Relaxed point defects in Ba2Mg15Al2 (C2/m)

Each is one defect in a periodic cell, named by the atoms that it adds and removes. Nearby atoms may have rearranged, and its site needn't be the most stable one. Unless it was free, the lattice is the bulk crystal's, which may come from another functional.

One Mg vacancy (Al6Ba6Mg44), relaxed in r2SCAN+rVV10:
56
Lattice="0 10.4176 0 -7.2282 -15.6264 7.7275 24.9945 31.2527 -7.6441" pbc="T T T"
Mg 23.677 31.253 -6.952
Mg 22.971 36.462 -6.471
Mg 20.475 27.578 -5.413
Mg 20.475 34.928 -5.413
Ba 20.508 31.253 -5.112
Mg 17.46 23.446 -5.021
Mg 17.46 28.642 -5.021
Mg 18.428 26.044 -3.794
Mg 13.457 18.237 -2.596
Mg 13.457 23.434 -2.596
Mg 19.389 23.442 -2.556
Mg 19.389 28.646 -2.556
Ba 10.409 15.626 -2.504
Ba 16.272 20.835 -2.48
Mg 10.441 11.951 -2.204
Mg 16.381 17.156 -2.168
Mg 10.441 19.301 -2.204
Mg 16.381 24.514 -2.168
Mg 7.946 10.418 -1.145
Mg 13.871 15.626 -1.092
Mg 7.24 15.626 -0.665
Mg 13.153 20.835 -0.663
Al 2.961 2.604 0.014
Mg 0.004 3.014 0.018
Mg 0.004 7.404 0.018
Al 2.961 7.813 0.014
Mg 5.918 8.223 0.01
Mg 5.918 12.612 0.01
Al 8.875 13.028 0.028
Al 8.875 18.225 0.028
Al 14.813 13.028 0.083
Mg 11.844 13.422 0.056
Mg 11.844 17.831 0.056
Al 14.813 18.225 0.083
Mg 4.612 5.209 0.737
Mg 10.536 10.418 0.774
Mg 3.871 10.418 1.175
Mg 9.817 15.626 1.204
Mg 1.343 -1.498 2.287
Mg 1.343 1.498 2.287
Mg 7.307 6.739 2.279
Mg 7.307 14.096 2.279
Ba 1.483 5.209 2.598
Ba 7.417 10.418 2.592
Mg -1.604 -2.497 2.671
Mg -1.604 2.497 2.671
Mg 4.3 2.607 2.667
Mg 4.3 7.811 2.667
Mg 5.261 5.209 3.906
Mg 0.298 -2.497 5.085
Mg 0.298 2.497 5.085
Ba -2.789 -5.209 5.157
Mg -2.649 -1.498 5.469
Mg -2.649 1.498 5.469
Mg -5.177 -10.418 6.58
Mg -5.918 -5.209 7.018
